Relaxed structures from a DFT study of these cases:
- Ar on Co's site in CoSi (P213)
- Ar on Si's site in CoSi (P213)

They can include metastable forms and reference structures, such as a clean host or a free molecule. Learned potentials proposed many of the starting structures, and made any amorphous part.

A periodic cell (ArCo107Si108), relaxed in r2SCAN:
216
Lattice="13.1487 0 0 0 13.1487 0 0 0 13.1487" pbc="T T T"
Co 5.105 0.644 0.606
Co 9.364 0.639 0.618
Si 1.684 3.222 0.64
Co 5.034 5.032 0.641
Co 9.394 5.031 0.636
Co 0.606 5.105 0.644
Co 0.618 9.364 0.639
Co 5.016 9.409 0.64
Co 9.393 9.4 0.632
Si 5.913 2.895 0.673
Si 10.27 2.893 0.682
Si 1.506 7.264 0.686
Si 5.895 7.267 0.681
Si 10.263 7.261 0.68
Si 1.46 11.503 0.656
Si 5.889 11.63 0.678
Si 10.242 11.63 0.669
Ar 0.935 0.935 0.935
Si 7.264 0.686 1.506
Si 11.503 0.656 1.46
Co 8.124 2.839 1.546
Co 3.76 2.852 1.542
Si 7.261 5.076 1.503
Si 11.608 5.089 1.508
Si 2.87 9.433 1.509
Si 7.253 9.449 1.503
Si 11.624 9.441 1.504
Co 3.719 11.584 1.54
Co 12.492 11.59 1.534
Co 12.45 2.912 1.582
Si 2.916 5.135 1.555
Co 3.753 7.232 1.552
Co 8.122 7.218 1.551
Co 12.49 7.223 1.562
Co 8.112 11.591 1.551
Si 3.222 0.64 1.684
Co 5.939 3.753 2.835
Co 10.281 3.76 2.848
Co 1.546 8.124 2.839
Co 5.936 8.128 2.832
Co 10.305 8.129 2.832
Co 5.919 12.511 2.831
Co 10.284 12.489 2.84
Si 9.433 1.509 2.87
Si 5.135 1.555 2.916
Co 1.542 3.76 2.852
Si 0.673 5.913 2.895
Si 5.08 5.903 2.883
Si 9.435 5.901 2.881
Si 0.682 10.27 2.893
Si 5.063 10.268 2.877
Si 9.441 10.268 2.873
Co 1.582 12.45 2.912
Si 0.64 1.684 3.222
Co 11.584 1.54 3.719
Si 3.707 3.707 3.707
Si 8.077 3.706 3.702
Si 12.41 3.763 3.711
Co 7.211 5.94 3.748
Co 11.578 5.955 3.75
Si 3.702 8.077 3.706
Si 8.075 8.084 3.699
Si 12.452 8.091 3.702
Co 7.204 10.318 3.743
Co 11.589 10.322 3.737
Si 8.07 12.458 3.698
Si 12.483 12.473 3.659
Co 2.852 1.542 3.76
Co 7.232 1.552 3.753
Co 2.835 5.939 3.753
Co 2.848 10.281 3.76
Si 3.711 12.41 3.763
Co 5.032 0.641 5.034
Co 9.409 0.64 5.016
Co 0.641 5.034 5.032
Co 5.026 5.026 5.026
Co 9.401 5.029 5.024
Co 0.636 9.394 5.031
Co 5.024 9.401 5.029
Co 9.401 9.406 5.02
Co 0.644 0.606 5.105
Si 1.555 2.916 5.135
Si 5.903 2.883 5.08
Si 10.268 2.877 5.063
Si 1.503 7.261 5.076
Si 5.891 7.263 5.073
Si 10.264 7.267 5.074
Si 1.508 11.608 5.089
Si 5.894 11.637 5.077
Si 10.271 11.64 5.065
Si 2.895 0.673 5.913
Si 7.267 0.681 5.895
Si 11.63 0.678 5.889
Co 3.753 2.835 5.939
Co 8.128 2.832 5.936
Co 12.511 2.831 5.919
Si 2.883 5.08 5.903
Si 7.263 5.073 5.891
Si 11.637 5.077 5.894
Co 3.748 7.211 5.94
Co 8.125 7.215 5.936
Co 12.504 7.215 5.94
Si 2.881 9.435 5.901
Si 7.259 9.449 5.89
Si 11.636 9.451 5.886
Co 8.125 11.594 5.932
Co 12.505 11.589 5.932
Co 3.75 11.578 5.955
Co 5.94 3.748 7.211
Co 10.318 3.743 7.204
Co 1.552 3.753 7.232
Co 1.551 8.122 7.218
Co 5.936 8.125 7.215
Co 10.314 8.127 7.213
Co 1.562 12.49 7.223
Co 5.94 12.504 7.215
Co 10.312 12.504 7.207
Si 0.686 1.506 7.264
Si 5.076 1.503 7.261
Si 9.449 1.503 7.253
Si 0.681 5.895 7.267
Si 5.073 5.891 7.263
Si 9.449 5.89 7.259
Si 0.68 10.263 7.261
Si 5.074 10.264 7.267
Si 9.446 10.268 7.257
Co 2.839 1.546 8.124
Co 7.218 1.551 8.122
Co 11.591 1.551 8.112
Si 3.706 3.702 8.077
Si 8.084 3.699 8.075
Si 12.458 3.698 8.07
Co 2.832 5.936 8.128
Co 7.215 5.936 8.125
Co 11.594 5.932 8.125
Si 3.699 8.075 8.084
Si 8.079 8.079 8.079
Si 12.456 8.077 8.079
Co 2.832 10.305 8.129
Co 7.213 10.314 8.127
Co 11.589 10.311 8.122
Si 12.455 12.448 8.068
Si 3.702 12.452 8.091
Si 8.079 12.456 8.077
Co 0.639 0.618 9.364
Co 5.031 0.636 9.394
Co 9.4 0.632 9.393
Si 1.509 2.87 9.433
Si 5.901 2.881 9.435
Si 10.268 2.873 9.441
Co 0.64 5.016 9.409
Co 5.029 5.024 9.401
Co 9.406 5.02 9.401
Si 1.503 7.253 9.449
Si 5.89 7.259 9.449
Si 10.268 7.257 9.446
Co 0.632 9.393 9.4
Co 5.02 9.401 9.406
Co 9.401 9.401 9.401
Si 1.504 11.624 9.441
Si 10.268 11.634 9.447
Si 5.886 11.636 9.451
Si 11.63 0.669 10.242
Si 2.893 0.682 10.27
Si 7.261 0.68 10.263
Co 3.76 2.848 10.281
Co 8.129 2.832 10.305
Co 12.489 2.84 10.284
Si 2.877 5.063 10.268
Si 7.267 5.074 10.264
Si 11.64 5.065 10.271
Co 3.743 7.204 10.318
Co 8.127 7.213 10.314
Co 12.504 7.207 10.312
Si 2.873 9.441 10.268
Si 7.257 9.446 10.268
Si 11.634 9.447 10.268
Co 3.737 11.589 10.322
Co 8.122 11.589 10.311
Co 12.507 11.585 10.307
Si 0.656 1.46 11.503
Si 5.089 1.508 11.608
Si 9.441 1.504 11.624
Co 1.54 3.719 11.584
Co 5.955 3.75 11.578
Co 10.322 3.737 11.589
Si 0.678 5.889 11.63
Si 5.077 5.894 11.637
Si 9.451 5.886 11.636
Co 1.551 8.112 11.591
Co 5.932 8.125 11.594
Co 10.311 8.122 11.589
Si 0.669 10.242 11.63
Si 5.065 10.271 11.64
Si 9.447 10.268 11.634
Co 1.534 12.492 11.59
Co 5.932 12.505 11.589
Co 10.307 12.507 11.585
Co 2.912 1.582 12.45
Si 3.763 3.711 12.41
Si 8.068 12.455 12.448
Co 11.59 1.534 12.492
Co 7.223 1.562 12.49
Si 8.091 3.702 12.452
Si 12.473 3.659 12.483
Co 2.831 5.919 12.511
Co 7.215 5.94 12.504
Co 11.589 5.932 12.505
Si 3.698 8.07 12.458
Si 8.077 8.079 12.456
Si 12.448 8.068 12.455
Co 2.84 10.284 12.489
Co 7.207 10.312 12.504
Co 11.585 10.307 12.507
Si 3.659 12.483 12.473
Si 12.476 12.476 12.476

A periodic cell (ArCo108Si107, net moment 1.1 μB), relaxed in r2SCAN:
216
Lattice="13.1487 0 0 0 13.1487 0 0 0 13.1487" pbc="T T T"
Co 0.623 0.624 0.624
Co 5.038 0.613 0.611
Co 9.407 0.633 0.632
Si 1.475 2.867 0.647
Co 0.611 5.036 0.613
Co 5.004 5.021 0.647
Co 9.406 5.025 0.637
Co 0.632 9.407 0.634
Co 5.024 9.402 0.636
Co 9.407 9.404 0.638
Si 5.913 2.887 0.683
Si 10.27 2.878 0.679
Si 1.495 7.273 0.671
Si 5.888 7.26 0.69
Si 10.272 7.262 0.685
Si 1.5 11.635 0.677
Si 5.895 11.628 0.677
Si 10.272 11.639 0.683
Co 3.744 2.785 1.405
Si 2.815 5.126 1.418
Si 2.869 0.656 1.483
Si 7.272 0.672 1.495
Si 11.635 0.676 1.5
Co 12.489 2.822 1.533
Si 7.274 5.082 1.504
Si 11.636 5.072 1.506
Si 2.877 9.457 1.501
Si 7.266 9.452 1.504
Si 11.641 9.45 1.504
Co 3.745 11.588 1.546
Co 8.135 11.59 1.549
Co 12.507 11.59 1.55
Co 8.142 2.815 1.551
Co 3.741 7.224 1.556
Co 8.133 7.217 1.557
Co 12.505 7.215 1.551
Si 5.119 1.417 2.814
Co 1.416 3.749 2.778
Co 10.316 3.745 2.831
Co 6.05 3.756 2.823
Co 1.551 8.143 2.814
Co 5.949 8.136 2.83
Co 10.323 8.13 2.83
Co 1.533 12.49 2.822
Co 5.959 12.473 2.825
Co 10.318 12.506 2.83
Si 0.657 1.483 2.868
Si 9.456 1.5 2.877
Si 0.683 5.914 2.887
Si 5.1 5.921 2.903
Si 9.458 5.892 2.881
Si 0.679 10.27 2.879
Si 5.076 10.268 2.873
Si 9.454 10.27 2.877
Ar 3.575 3.571 3.561
Co 2.783 1.411 3.748
Co 11.588 1.546 3.745
Co 7.221 1.555 3.74
Si 8.111 3.697 3.711
Si 12.431 3.695 3.709
Co 11.595 5.94 3.749
Si 3.711 8.114 3.697
Si 8.093 8.09 3.7
Si 12.464 8.083 3.698
Co 2.831 10.317 3.746
Co 7.222 10.315 3.749
Co 11.593 10.315 3.746
Si 3.71 12.43 3.697
Si 8.09 12.457 3.699
Si 12.454 12.454 3.696
Co 7.24 5.955 3.759
Co 2.822 6.056 3.757
Co 0.614 0.61 5.035
Co 5.022 0.646 5.008
Co 9.402 0.636 5.024
Co 0.648 5.005 5.019
Co 9.415 5.026 5.033
Co 0.637 9.407 5.025
Co 5.034 9.415 5.027
Co 9.411 9.408 5.026
Si 1.423 2.815 5.121
Si 5.917 2.9 5.101
Si 10.268 2.873 5.075
Co 5.091 5.091 5.093
Si 1.503 7.275 5.083
Si 5.91 7.28 5.084
Si 10.279 7.264 5.071
Si 1.506 11.636 5.072
Si 5.896 11.645 5.072
Si 10.272 11.64 5.072
Si 2.888 0.682 5.915
Si 7.26 0.69 5.888
Si 11.628 0.677 5.895
Co 8.136 2.829 5.948
Si 2.902 5.098 5.917
Si 7.28 5.083 5.909
Si 11.646 5.07 5.894
Co 8.144 7.225 5.944
Co 12.515 7.211 5.938
Si 2.88 9.458 5.893
Si 7.269 9.457 5.895
Si 11.644 9.45 5.891
Co 3.75 11.594 5.941
Co 8.131 11.598 5.94
Co 12.505 11.591 5.941
Co 12.475 2.824 5.958
Co 3.76 7.241 5.954
Co 3.757 2.82 6.059
Co 1.556 3.74 7.222
Co 10.315 3.748 7.221
Co 5.954 3.76 7.24
Co 1.557 8.134 7.218
Co 5.943 8.144 7.225
Co 10.324 8.131 7.216
Co 1.551 12.505 7.215
Co 5.939 12.515 7.212
Co 10.315 12.507 7.218
Si 0.672 1.494 7.271
Si 5.084 1.502 7.276
Si 9.452 1.504 7.265
Si 0.69 5.888 7.258
Si 5.083 5.909 7.28
Si 9.457 5.895 7.268
Si 0.685 10.272 7.262
Si 5.072 10.278 7.265
Si 9.453 10.273 7.263
Co 11.59 1.549 8.134
Co 2.814 1.551 8.144
Co 7.218 1.557 8.134
Si 3.696 3.711 8.115
Si 8.09 3.7 8.092
Si 12.457 3.698 8.089
Co 2.829 5.948 8.135
Co 7.225 5.943 8.144
Co 11.599 5.939 8.129
Si 3.7 8.092 8.09
Si 8.086 8.086 8.086
Si 12.465 8.081 8.081
Co 2.83 10.322 8.13
Co 7.217 10.323 8.131
Co 11.596 10.318 8.129
Si 3.699 12.463 8.084
Si 8.082 12.465 8.082
Si 12.459 12.46 8.082
Co 0.634 0.632 9.406
Co 5.024 0.637 9.408
Co 9.404 0.637 9.407
Co 0.636 5.024 9.401
Co 5.026 5.034 9.415
Co 9.408 5.026 9.411
Co 0.637 9.407 9.404
Co 5.025 9.411 9.408
Co 9.407 9.407 9.407
Si 1.5 2.877 9.456
Si 5.892 2.88 9.458
Si 10.27 2.877 9.453
Si 1.503 7.266 9.451
Si 5.895 7.269 9.457
Si 10.273 7.263 9.453
Si 1.504 11.641 9.45
Si 5.892 11.644 9.451
Si 10.271 11.642 9.452
Si 2.879 0.678 10.272
Si 7.262 0.685 10.273
Si 11.639 0.682 10.272
Co 3.745 2.831 10.317
Co 8.13 2.83 10.322
Co 12.505 2.83 10.317
Si 2.873 5.076 10.267
Si 7.265 5.071 10.278
Si 11.64 5.072 10.271
Co 3.748 7.222 10.315
Co 8.131 7.216 10.323
Co 12.507 7.218 10.314
Si 2.877 9.454 10.27
Si 7.263 9.453 10.273
Si 11.642 9.452 10.271
Co 3.746 11.593 10.315
Co 8.129 11.596 10.318
Co 12.508 11.594 10.317
Si 0.675 1.499 11.634
Si 5.072 1.506 11.637
Si 9.45 1.504 11.641
Co 1.543 3.746 11.586
Co 5.94 3.75 11.594
Co 10.314 3.746 11.593
Si 0.676 5.896 11.627
Si 5.071 5.896 11.645
Si 9.45 5.892 11.644
Co 1.549 8.135 11.589
Co 5.939 8.13 11.599
Co 10.318 8.129 11.596
Si 0.682 10.273 11.639
Si 5.072 10.272 11.64
Si 9.452 10.271 11.642
Co 1.549 12.506 11.591
Co 5.941 12.505 11.591
Co 10.317 12.508 11.594
Si 3.694 3.711 12.428
Co 2.82 1.532 12.49
Co 11.589 1.549 12.506
Co 7.215 1.551 12.506
Si 8.083 3.699 12.464
Si 12.452 3.696 12.453
Co 7.21 5.939 12.516
Co 11.591 5.941 12.505
Co 2.824 5.961 12.472
Si 3.699 8.091 12.456
Si 8.082 8.081 12.466
Si 12.46 8.082 12.459
Co 2.83 10.318 12.506
Co 7.218 10.315 12.507
Co 11.594 10.317 12.508
Si 3.696 12.454 12.454
Si 8.082 12.459 12.46
Si 12.457 12.457 12.457
